Relaxed point defects in SrGa2O4 (P21/c)

Each is one defect in a periodic cell, named by the atoms that it adds and removes. Nearby atoms may have rearranged, and its site needn't be the most stable one. Unless it was free, the lattice is the bulk crystal's, which may come from another functional.

Mn in place of one Ga atom (Ga31MnO64Sr16, charge +4, atomic moments summing to 1.9 μB), loosely relaxed in HSE06:
112
Lattice="8.3873 -8.9895 0.0021 -8.3873 -8.9895 -0.0021 -7.6436 0 -10.6633" pbc="T T T"
O -13.898 -9.706 -10.276
O -5.403 -9.616 -10.315
O -5.745 -12.858 -10.189
O -5.762 -3.88 -10.167
O -6.452 -15.743 -9.9
O -6.462 -6.756 -9.873
O -11.963 -5.988 -9.818
O -3.586 -5.961 -9.812
Ga -10.268 -5.321 -9.488
Ga -1.89 -5.302 -9.472
Ga -5.275 -14.448 -9.353
Sr -7.708 -11.625 -9.265
Ga -9.549 -8.39 -9.266
Ga -5.29 -5.459 -9.325
Sr -7.7 -2.599 -9.273
Ga -6.302 -17.426 -9.228
Sr -12.179 -11.238 -9.236
Sr -3.767 -11.212 -9.236
Ga -6.286 -8.446 -9.205
Ga -1.184 -8.396 -9.242
O -7.949 -9.163 -8.8
O 0.434 -9.108 -8.731
O -10.17 -12.71 -8.536
O -1.807 -12.731 -8.542
O -9.617 -6.719 -8.484
O -1.243 -6.706 -8.481
O -10.783 -9.412 -8.318
O -2.394 -9.412 -8.29
O -5.557 -17.219 -7.509
O -5.059 -14.196 -7.544
O -5.713 -11.279 -7.537
O -5.561 -8.266 -7.513
O -5.023 -5.162 -7.527
O -5.734 -2.287 -7.503
O -7.724 -4.434 -7.256
O -7.719 -13.418 -7.206
Sr -3.362 -15.844 -7.078
Sr -3.407 -6.913 -7.055
Ga -1.071 -12.936 -6.851
Ga -9.461 -12.946 -6.837
Sr -7.807 -6.935 -6.775
Sr 0.518 -6.923 -6.81
Ga -6.016 -12.903 -6.697
Ga -6.051 -3.935 -6.672
Ga -10.259 -9.85 -6.642
Ga -1.935 -9.842 -6.573
Ga 2.914 -9.767 -6.588
Ga -5.469 -9.794 -6.514
O -0.999 -11.293 -6.056
O -9.428 -11.302 -6.032
O -3.708 -1.109 -5.877
O -1.794 -14.258 -5.805
O -3.697 -9.98 -5.828
O -9.792 -8.319 -5.754
O -1.787 -5.291 -5.808
O -1.252 -8.359 -5.716
O -5.731 -12.794 -4.89
O -6.389 -9.653 -4.931
O 2.13 -9.51 -4.871
O -5.864 -3.701 -4.87
O -4.063 -16.992 -4.78
O -3.961 -7.999 -4.835
O -6.63 -6.685 -4.609
O 1.852 -6.792 -4.475
Ga -2.198 -8.195 -4.152
Ga -10.54 -8.188 -4.109
Ga -5.724 -8.154 -4.089
Mn 2.78 -8.126 -4.108
Ga -1.614 -14.056 -4.001
Ga -1.582 -5.118 -4.003
Sr -8.262 -11.05 -3.849
Sr 0.037 -11.091 -3.819
Ga -6.577 -5.039 -3.831
Ga 1.892 -4.977 -3.762
Sr -4.255 -11.066 -3.614
Sr -4.215 -2.237 -3.608
O 0.137 -4.648 -3.48
O 0.073 -13.568 -3.411
O -1.957 -15.678 -3.143
O -2.578 -12.77 -3.142
O -2.121 -9.718 -3.144
O -1.928 -6.713 -3.134
O -2.473 -3.783 -3.145
O -2.189 -0.713 -3.124
O 3.039 -8.498 -2.492
O -5.282 -8.576 -2.363
O -6.418 -11.292 -2.189
O 1.994 -11.243 -2.219
O 2.593 -5.252 -2.097
O -5.819 -5.222 -2.149
O -8.115 -8.867 -1.94
O 0.282 -8.829 -1.922
Ga -1.393 -9.513 -1.458
Sr 0.053 -15.375 -1.408
Ga -6.502 -9.597 -1.424
Ga 1.813 -9.628 -1.397
Sr -3.877 -6.768 -1.449
Sr 4.578 -6.697 -1.397
Sr 0.021 -6.38 -1.367
Ga -1.383 -0.537 -1.442
Ga -2.346 -12.504 -1.333
Ga -2.34 -3.527 -1.323
Ga -5.737 -12.647 -1.153
Ga 2.642 -12.65 -1.187
O 4.338 -11.962 -0.91
O -4.042 -11.976 -0.845
O -1.143 -11.211 -0.828
O -1.177 -2.221 -0.783
O -1.888 -14.086 -0.485
O -1.879 -5.096 -0.484
O -2.181 -8.27 -0.395
O 6.187 -8.292 -0.379

Mn in place of one Ga atom (Ga31MnO64Sr16, charge +3, atomic moments summing to 2.8 μB), loosely relaxed in HSE06:
112
Lattice="8.3873 -8.9895 0.0021 -8.3873 -8.9895 -0.0021 -7.6436 0 -10.6633" pbc="T T T"
O -13.888 -9.722 -10.273
O -5.398 -9.624 -10.319
O -5.77 -12.868 -10.208
O -5.79 -3.876 -10.174
O -6.44 -15.761 -9.877
O -6.443 -6.752 -9.888
O -11.963 -5.986 -9.851
O -3.582 -5.95 -9.828
Ga -10.267 -5.331 -9.494
Ga -1.885 -5.307 -9.463
Ga -5.269 -14.447 -9.362
Ga -9.559 -8.418 -9.264
Ga -1.189 -8.393 -9.255
Ga -5.287 -5.446 -9.334
Sr -7.73 -2.587 -9.276
Ga -6.274 -17.452 -9.199
Sr -7.723 -11.611 -9.241
Sr -3.792 -11.239 -9.22
Ga -6.272 -8.439 -9.216
Sr -12.214 -11.284 -9.139
O -7.93 -9.15 -8.821
O 0.431 -9.09 -8.749
O -10.153 -12.725 -8.521
O -1.816 -12.746 -8.538
O -9.625 -6.732 -8.491
O -1.257 -6.718 -8.469
O -10.776 -9.441 -8.336
O -2.389 -9.43 -8.303
O -5.008 -14.165 -7.562
O -5.515 -17.256 -7.496
O -5.725 -11.276 -7.527
O -5.553 -8.257 -7.518
O -4.994 -5.089 -7.547
O -5.925 -2.249 -7.526
O -7.751 -4.509 -7.253
O -7.696 -13.468 -7.224
Sr -3.359 -15.879 -7.075
Sr -3.412 -6.878 -7.048
Ga -1.081 -12.968 -6.845
Ga -9.421 -12.938 -6.823
Sr 0.535 -6.972 -6.821
Ga -6.011 -12.916 -6.701
Sr -7.869 -7.002 -6.745
Ga -6.099 -3.908 -6.701
Ga -10.399 -9.93 -6.597
Ga -1.935 -9.857 -6.584
Ga -5.317 -0.836 -6.579
Ga -5.473 -9.786 -6.518
O -9.283 -11.269 -6.098
O -1.022 -11.319 -6.055
O -3.692 -1.358 -5.965
O -1.807 -14.272 -5.779
O -3.699 -9.975 -5.829
O -9.858 -8.348 -5.771
O -1.767 -5.284 -5.802
O -1.237 -8.39 -5.716
O -5.745 -12.787 -4.892
O -6.375 -9.63 -4.927
O 2.218 -9.458 -4.853
O -5.942 -3.679 -4.888
O -3.948 -7.981 -4.827
O -4.077 -16.674 -4.628
O -6.65 -6.682 -4.599
O 1.758 -6.78 -4.45
Ga -2.18 -8.212 -4.153
Ga -2.2 -17.16 -4.125
Ga -5.715 -8.134 -4.081
Mn 2.78 -8.058 -4.086
Ga -1.618 -14.06 -3.975
Ga -1.568 -5.118 -3.997
Sr -8.247 -11.004 -3.874
Sr 0.133 -11.047 -3.882
Ga -6.61 -5.027 -3.836
Ga 1.869 -4.971 -3.763
Sr -4.195 -2.243 -3.729
Sr -4.252 -11.079 -3.618
O 0.123 -4.59 -3.456
O 0.054 -13.517 -3.395
O -1.858 -15.7 -3.122
O -2.665 -12.856 -3.089
O -2.117 -9.74 -3.149
O -1.891 -6.729 -3.143
O -2.528 -3.833 -3.139
O -2.209 -0.7 -3.136
O 3.017 -8.431 -2.455
O -5.281 -8.552 -2.353
O -6.396 -11.273 -2.199
O 2.031 -11.227 -2.236
O -5.828 -5.215 -2.162
O 2.585 -5.228 -2.098
O -8.112 -8.868 -1.935
O 0.286 -8.855 -1.938
Ga -1.383 -9.527 -1.461
Sr -3.848 -6.749 -1.47
Sr 4.604 -6.647 -1.451
Ga -1.398 -0.522 -1.463
Sr 0.07 -15.376 -1.391
Ga -6.495 -9.589 -1.414
Ga 1.846 -9.611 -1.412
Sr 0.03 -6.395 -1.369
Ga -2.357 -12.507 -1.305
Ga -2.349 -3.528 -1.33
Ga 2.646 -12.64 -1.2
Ga -5.739 -12.628 -1.145
O 4.341 -11.991 -0.862
O -4.045 -11.983 -0.782
O -1.152 -11.218 -0.808
O -1.186 -2.213 -0.813
O -1.863 -14.086 -0.465
O -1.863 -5.095 -0.486
O -2.155 -8.263 -0.406
O 6.182 -8.274 -0.392

Mn in place of one Ga atom (Ga31MnO64Sr16, charge +2, atomic moments summing to 1.9 μB), loosely relaxed in HSE06:
112
Lattice="8.3873 -8.9895 0.0021 -8.3873 -8.9895 -0.0021 -7.6436 0 -10.6633" pbc="T T T"
O -13.903 -9.737 -10.256
O -5.397 -9.653 -10.304
O -5.817 -12.871 -10.243
O -5.837 -3.888 -10.197
O -6.429 -15.757 -9.887
O -11.96 -5.964 -9.935
O -3.588 -5.895 -9.912
O -6.422 -6.777 -9.845
Ga -10.268 -5.35 -9.503
Ga -1.894 -5.313 -9.464
Ga -5.257 -14.437 -9.41
Sr -7.765 -11.607 -9.271
Ga -9.571 -8.424 -9.289
Ga -1.224 -8.408 -9.275
Ga -5.279 -5.442 -9.349
Sr -7.768 -2.564 -9.269
Ga -6.274 -17.441 -9.201
Ga -6.245 -8.47 -9.18
Sr -12.241 -11.328 -9.107
Sr -3.837 -11.318 -9.111
O -7.936 -9.128 -8.818
O 0.425 -9.053 -8.758
O -1.791 -12.776 -8.529
O -10.146 -12.738 -8.503
O -9.67 -6.757 -8.479
O -1.325 -6.741 -8.465
O -10.762 -9.49 -8.368
O -2.359 -9.52 -8.369
O -4.93 -14.059 -7.633
O -5.922 -11.255 -7.561
O -4.938 -5.025 -7.581
O -5.515 -17.238 -7.489
O -5.507 -8.285 -7.491
O -5.966 -2.236 -7.517
O -7.701 -13.556 -7.217
O -7.728 -4.584 -7.247
Sr -3.372 -15.834 -7.054
Sr -3.431 -6.856 -6.93
Ga -9.4 -12.956 -6.811
Ga -1.042 -12.975 -6.84
Sr -7.865 -7.063 -6.752
Sr 0.439 -7.038 -6.8
Ga -6.038 -12.911 -6.743
Ga -6.102 -3.912 -6.716
Ga -2.007 -9.952 -6.608
Ga -10.401 -9.949 -6.622
Ga -5.329 -0.826 -6.583
Ga -5.378 -9.846 -6.512
O -9.281 -11.278 -6.093
O -0.864 -11.3 -6.126
O -3.686 -10.389 -6.014
O -3.7 -1.382 -5.998
O -1.824 -14.246 -5.77
O -9.876 -8.364 -5.79
O -1.387 -8.41 -5.771
O -1.747 -5.282 -5.77
O -5.772 -12.79 -4.93
O -6.244 -9.589 -4.9
O -5.936 -3.695 -4.905
O 2.228 -9.441 -4.849
O -4.071 -16.658 -4.619
O -3.956 -7.547 -4.61
O 1.753 -6.767 -4.456
O -6.802 -6.701 -4.539
Ga -2.268 -8.156 -4.171
Ga -10.579 -8.18 -4.135
Ga -5.644 -8.039 -4.066
Mn 2.78 -8.037 -4.075
Ga -1.616 -14.051 -3.969
Ga -1.543 -5.13 -3.962
Sr 0.154 -10.986 -3.904
Sr -8.143 -10.926 -3.918
Ga -6.648 -5.02 -3.853
Ga 1.841 -4.944 -3.776
Sr -4.178 -2.287 -3.763
Sr -4.232 -11.1 -3.724
O 0.118 -4.481 -3.466
O 0.031 -13.441 -3.407
O -2.144 -9.717 -3.19
O -2.204 -0.719 -3.158
O -1.815 -15.713 -3.142
O -2.736 -12.935 -3.052
O -1.669 -6.768 -3.124
O -2.64 -3.97 -3.074
O 3.01 -8.392 -2.444
O 2.083 -11.204 -2.26
O -5.308 -8.479 -2.301
O -6.347 -11.254 -2.21
O -5.856 -5.19 -2.181
O 2.564 -5.217 -2.117
O -8.111 -8.896 -1.937
O 0.302 -8.875 -1.945
Sr -3.796 -6.673 -1.603
Ga -1.399 -9.498 -1.507
Sr 4.635 -6.586 -1.499
Ga -1.401 -0.528 -1.473
Sr 0.108 -15.391 -1.411
Ga -6.47 -9.575 -1.406
Ga 1.862 -9.613 -1.397
Ga -2.367 -12.506 -1.293
Sr 0.077 -6.396 -1.342
Ga -2.361 -3.54 -1.297
Ga 2.651 -12.626 -1.205
Ga -5.738 -12.621 -1.148
O -1.174 -11.193 -0.85
O 4.339 -12.014 -0.788
O -1.201 -2.214 -0.819
O -4.045 -12.019 -0.722
O -1.81 -5.09 -0.462
O -1.818 -14.07 -0.446
O 6.189 -8.255 -0.421
O -2.148 -8.238 -0.429

Mn in place of one Ga atom (Ga31MnO64Sr16, charge +1, atomic moments summing to 2.9 μB), relaxed in HSE06:
112
Lattice="8.3873 -8.9895 0.0021 -8.3873 -8.9895 -0.0021 -7.6436 0 -10.6633" pbc="T T T"
O -13.883 -9.751 -10.262
O -5.441 -9.705 -10.269
O -5.84 -12.892 -10.23
O -5.854 -3.918 -10.237
O -6.428 -15.773 -9.885
O -11.973 -5.952 -9.95
O -3.589 -5.927 -9.931
O -6.424 -6.786 -9.85
Ga -10.286 -5.354 -9.491
Ga -1.896 -5.328 -9.484
Ga -5.267 -14.449 -9.396
Ga -5.274 -5.453 -9.367
Sr -7.769 -11.591 -9.275
Ga -9.583 -8.425 -9.281
Ga -1.206 -8.413 -9.278
Sr -7.768 -2.577 -9.269
Ga -6.258 -17.459 -9.204
Ga -6.254 -8.477 -9.177
Sr -12.255 -11.341 -9.097
Sr -3.851 -11.331 -9.089
O -7.946 -9.109 -8.78
O 0.439 -9.073 -8.765
O -10.165 -12.756 -8.515
O -1.788 -12.781 -8.516
O -9.707 -6.763 -8.46
O -1.323 -6.747 -8.47
O -10.757 -9.52 -8.379
O -2.348 -9.532 -8.385
O -4.93 -14.039 -7.626
O -5.941 -11.247 -7.558
O -4.925 -5.001 -7.608
O -5.487 -17.242 -7.516
O -5.5 -8.277 -7.491
O -5.968 -2.227 -7.517
O -7.713 -13.555 -7.239
O -7.717 -4.588 -7.23
Sr -3.408 -15.829 -6.97
Sr -3.421 -6.838 -6.933
Ga -9.412 -12.959 -6.824
Ga -1.032 -12.975 -6.83
Sr 0.477 -7.064 -6.788
Ga -6.061 -12.905 -6.738
Sr -7.89 -7.074 -6.735
Ga -6.087 -3.901 -6.713
Ga -2.008 -9.951 -6.618
Ga -10.422 -9.945 -6.615
Ga -5.38 -9.84 -6.516
Ga -5.373 -0.807 -6.539
O -9.284 -11.275 -6.115
O -0.862 -11.293 -6.132
O -3.689 -10.409 -6.038
O -3.72 -1.367 -5.989
O -1.816 -14.238 -5.757
O -9.888 -8.364 -5.785
O -1.411 -8.399 -5.79
O -1.778 -5.254 -5.762
O -5.829 -12.747 -4.928
O -6.237 -9.575 -4.904
O 2.135 -9.41 -4.899
O -5.91 -3.689 -4.902
O -3.948 -7.551 -4.62
O 1.666 -6.708 -4.616
O -4.045 -16.608 -4.539
O -6.785 -6.689 -4.541
Ga -2.255 -8.138 -4.173
Ga -2.244 -17.16 -4.128
Ga -5.634 -8.03 -4.065
Ga -1.595 -14.051 -3.954
Mn 2.737 -8.003 -4.015
Ga -1.568 -5.09 -3.954
Sr -8.132 -10.926 -3.939
Sr 0.209 -10.944 -3.932
Ga 1.784 -5.001 -3.85
Ga -6.633 -5.006 -3.847
Sr -4.225 -11.11 -3.738
Sr -4.209 -2.174 -3.711
O 0.048 -13.417 -3.419
O 0.087 -4.443 -3.448
O -2.11 -9.699 -3.192
O -2.139 -0.73 -3.173
O -1.762 -15.715 -3.134
O -2.724 -12.925 -3.058
O -1.679 -6.742 -3.125
O -2.692 -3.951 -3.061
O 3.206 -8.577 -2.374
O -5.279 -8.489 -2.307
O -6.327 -11.258 -2.223
O 2.045 -11.241 -2.233
O 2.538 -5.253 -2.172
O -5.86 -5.21 -2.168
O -8.077 -8.899 -1.924
O 0.362 -8.861 -1.936
Sr -3.789 -6.668 -1.602
Ga -1.347 -9.485 -1.512
Sr 4.628 -6.644 -1.534
Ga -1.373 -0.528 -1.482
Sr 0.113 -15.396 -1.407
Ga -6.442 -9.587 -1.411
Ga 1.955 -9.6 -1.4
Ga -2.371 -12.506 -1.293
Sr 0.079 -6.379 -1.347
Ga -2.382 -3.531 -1.288
Ga -5.744 -12.661 -1.191
Ga 2.636 -12.643 -1.189
O 4.319 -12.02 -0.755
O -1.197 -11.179 -0.833
O -1.217 -2.211 -0.801
O -4.06 -12.061 -0.721
O -1.809 -14.068 -0.454
O -2.111 -8.226 -0.43
O 6.237 -8.242 -0.426
O -1.82 -5.083 -0.45

Mn in place of one Ga atom (Ga31MnO64Sr16, atomic moments summing to 3.8 μB), relaxed in HSE06:
112
Lattice="8.3873 -8.9895 0.0021 -8.3873 -8.9895 -0.0021 -7.6436 0 -10.6633" pbc="T T T"
O -5.468 -9.727 -10.255
O -5.868 -3.938 -10.263
O -5.87 -12.913 -10.22
O -13.857 -9.749 -10.248
O -11.997 -5.903 -10.002
O -3.598 -5.938 -10.008
O -6.433 -15.786 -9.824
O -6.44 -6.79 -9.847
Ga -10.314 -5.368 -9.477
Ga -1.914 -5.358 -9.514
Ga -5.273 -14.453 -9.369
Ga -5.264 -5.469 -9.397
Sr -7.785 -11.583 -9.274
Ga -9.619 -8.437 -9.25
Ga -1.208 -8.429 -9.283
Sr -7.767 -2.6 -9.267
Ga -6.249 -17.483 -9.17
Ga -6.267 -8.483 -9.179
Sr -12.259 -11.356 -9.102
Sr -3.867 -11.341 -9.087
O -7.962 -9.088 -8.758
O 0.435 -9.102 -8.772
O -10.194 -12.791 -8.525
O -1.791 -12.791 -8.508
O -1.347 -6.764 -8.477
O -10.745 -9.586 -8.365
O -2.354 -9.548 -8.391
O -9.779 -6.778 -8.429
O -4.914 -13.998 -7.615
O -5.955 -11.232 -7.564
O -4.899 -5.015 -7.644
O -5.503 -17.27 -7.481
O -5.497 -8.274 -7.496
O -5.93 -2.261 -7.536
O -7.724 -13.537 -7.263
O -7.701 -4.59 -7.243
Sr -3.421 -6.844 -6.922
Sr -3.467 -15.801 -6.805
Ga -9.432 -12.969 -6.838
Ga -1.017 -12.978 -6.827
Sr 0.488 -7.079 -6.781
Ga -6.081 -12.888 -6.732
Sr -7.92 -7.079 -6.726
Ga -6.058 -3.927 -6.721
Ga -2.014 -9.954 -6.622
Ga -10.46 -9.939 -6.575
Ga -5.386 -9.835 -6.516
Ga 2.925 -9.829 -6.47
O -9.329 -11.295 -6.104
O -0.866 -11.291 -6.146
O -3.696 -10.407 -6.035
O -3.756 -1.261 -5.905
O -9.87 -8.367 -5.774
O -1.435 -8.395 -5.797
O -1.786 -5.259 -5.759
O -1.766 -14.243 -5.74
O -5.879 -12.664 -4.926
O -6.24 -9.565 -4.905
O 2.004 -9.526 -4.895
O -5.827 -3.741 -4.918
O 1.776 -6.626 -4.775
O -3.946 -7.544 -4.607
O -6.769 -6.684 -4.557
O -3.91 -16.316 -4.368
Ga -2.251 -8.131 -4.167
Ga -2.229 -17.103 -4.11
Ga -5.636 -8.026 -4.061
Sr -8.123 -10.941 -3.954
Mn 2.776 -8.004 -4.039
Ga -1.566 -5.072 -3.953
Ga -1.545 -14.062 -3.931
Sr 0.208 -10.914 -3.936
Ga 1.802 -5.02 -3.898
Ga -6.609 -5.005 -3.85
Sr -4.221 -11.108 -3.728
Sr -4.247 -2.103 -3.648
O 0.099 -4.457 -3.452
O 0.09 -13.381 -3.436
O -2.11 -9.68 -3.173
O -2.101 -0.706 -3.182
O -1.585 -15.716 -3.095
O -2.696 -12.924 -3.066
O -1.674 -6.731 -3.124
O -2.689 -3.936 -3.053
O 3.261 -8.717 -2.379
O -5.268 -8.498 -2.308
O -6.327 -11.254 -2.219
O 1.982 -11.284 -2.197
O 2.529 -5.257 -2.195
O -5.854 -5.235 -2.161
O -8.056 -8.894 -1.881
O 0.357 -8.836 -1.87
Sr -3.781 -6.668 -1.61
Sr 4.63 -6.696 -1.646
Ga -1.348 -9.473 -1.485
Ga -1.361 -0.522 -1.487
Sr 0.149 -15.387 -1.368
Ga -6.427 -9.592 -1.395
Ga 1.968 -9.612 -1.406
Sr 0.097 -6.352 -1.354
Ga -2.371 -12.512 -1.294
Ga -2.393 -3.532 -1.275
Ga -5.744 -12.678 -1.211
Ga 2.616 -12.667 -1.175
O 4.301 -12.021 -0.757
O -1.223 -11.169 -0.81
O -1.23 -2.208 -0.79
O -4.066 -12.062 -0.741
O -1.791 -14.063 -0.455
O -2.152 -8.236 -0.401
O 6.238 -8.246 -0.426
O -1.82 -5.081 -0.429

Mn in place of one Ga atom (Ga31MnO64Sr16, charge -1, atomic moments summing to 4.7 μB), relaxed in HSE06:
112
Lattice="8.3873 -8.9895 0.0021 -8.3873 -8.9895 -0.0021 -7.6436 0 -10.6633" pbc="T T T"
O -13.848 -9.752 -10.254
O -5.864 -3.936 -10.257
O -5.878 -12.933 -10.209
O -5.566 -9.82 -10.184
O -11.992 -5.912 -9.985
O -3.589 -5.928 -10.034
O -6.419 -6.809 -9.864
O -6.425 -15.803 -9.822
Ga -10.309 -5.352 -9.484
Ga -1.908 -5.365 -9.526
Ga -5.275 -14.464 -9.356
Ga -5.254 -5.476 -9.413
Sr -7.757 -11.557 -9.274
Ga -9.607 -8.409 -9.263
Ga -1.2 -8.429 -9.285
Sr -7.764 -2.614 -9.273
Ga -6.245 -17.5 -9.164
Ga -6.27 -8.487 -9.157
Sr -3.873 -11.354 -9.054
Sr -12.241 -11.348 -9.092
O 0.436 -9.117 -8.777
O -7.97 -9.058 -8.717
O -10.202 -12.801 -8.531
O -1.789 -12.783 -8.503
O -1.35 -6.765 -8.474
O -10.736 -9.558 -8.395
O -2.354 -9.543 -8.39
O -9.749 -6.753 -8.44
O -4.921 -14.014 -7.597
O -4.911 -5.056 -7.649
O -5.913 -2.292 -7.59
O -5.481 -17.302 -7.49
O -5.954 -11.243 -7.541
O -5.482 -8.278 -7.483
O -7.721 -13.56 -7.303
O -7.697 -4.584 -7.251
Ga -9.418 -12.978 -6.854
Sr -3.407 -6.832 -6.912
Sr -3.45 -15.837 -6.83
Ga -1.01 -12.979 -6.825
Sr 0.507 -7.082 -6.765
Ga -6.1 -12.905 -6.718
Sr -7.902 -7.071 -6.729
Ga -6.043 -3.93 -6.732
Ga -10.397 -9.959 -6.619
Ga -2.009 -9.952 -6.62
Ga -5.377 -9.842 -6.509
Ga -5.4 -0.889 -6.494
O -9.227 -11.293 -6.176
O -0.868 -11.292 -6.143
O -3.687 -10.422 -6.039
O -3.683 -1.423 -6.031
O -9.751 -8.431 -5.784
O -1.437 -8.391 -5.796
O -1.75 -14.251 -5.747
O -1.806 -5.22 -5.746
O -5.924 -12.637 -4.917
O 2.093 -9.715 -4.933
O -6.204 -9.555 -4.891
O -5.801 -3.78 -4.929
O 1.473 -6.535 -4.684
O -3.932 -7.526 -4.605
O -3.86 -16.474 -4.547
O -6.767 -6.689 -4.547
Ga -2.21 -17.115 -4.16
Ga -2.233 -8.108 -4.159
Ga -5.616 -8.012 -4.053
Sr -8.129 -10.862 -3.981
Mn 2.64 -7.987 -3.997
Ga -1.539 -14.072 -3.936
Sr 0.252 -10.906 -3.946
Ga -1.6 -5.016 -3.937
Ga 1.684 -4.953 -3.875
Ga -6.6 -5.006 -3.844
Sr -4.225 -11.12 -3.728
Sr -4.287 -1.992 -3.676
O 0.094 -13.379 -3.448
O 0.01 -4.308 -3.385
O -2.12 -9.665 -3.175
O -2.064 -0.714 -3.198
O -1.587 -15.726 -3.109
O -2.693 -12.933 -3.069
O -1.68 -6.694 -3.126
O -2.789 -3.942 -3.035
O -5.256 -8.471 -2.297
O 1.985 -11.282 -2.17
O -6.327 -11.229 -2.224
O 3.262 -8.658 -2.172
O 2.485 -5.214 -2.198
O -5.872 -5.241 -2.144
O -8.048 -8.882 -1.879
O 0.347 -8.859 -1.853
Sr 4.594 -6.714 -1.69
Sr -3.774 -6.631 -1.613
Ga -1.357 -9.477 -1.486
Ga -1.36 -0.51 -1.494
Sr 0.137 -15.39 -1.364
Ga -6.417 -9.574 -1.397
Sr 0.113 -6.37 -1.385
Ga -2.377 -12.516 -1.295
Ga 1.973 -9.607 -1.345
Ga -2.409 -3.517 -1.28
Ga -5.756 -12.654 -1.21
Ga 2.618 -12.668 -1.162
O -4.071 -12.042 -0.756
O -1.249 -11.165 -0.792
O -1.259 -2.188 -0.774
O 4.295 -12.049 -0.69
O -1.775 -14.053 -0.455
O -2.148 -8.219 -0.413
O 6.27 -8.218 -0.427
O -1.81 -5.066 -0.433
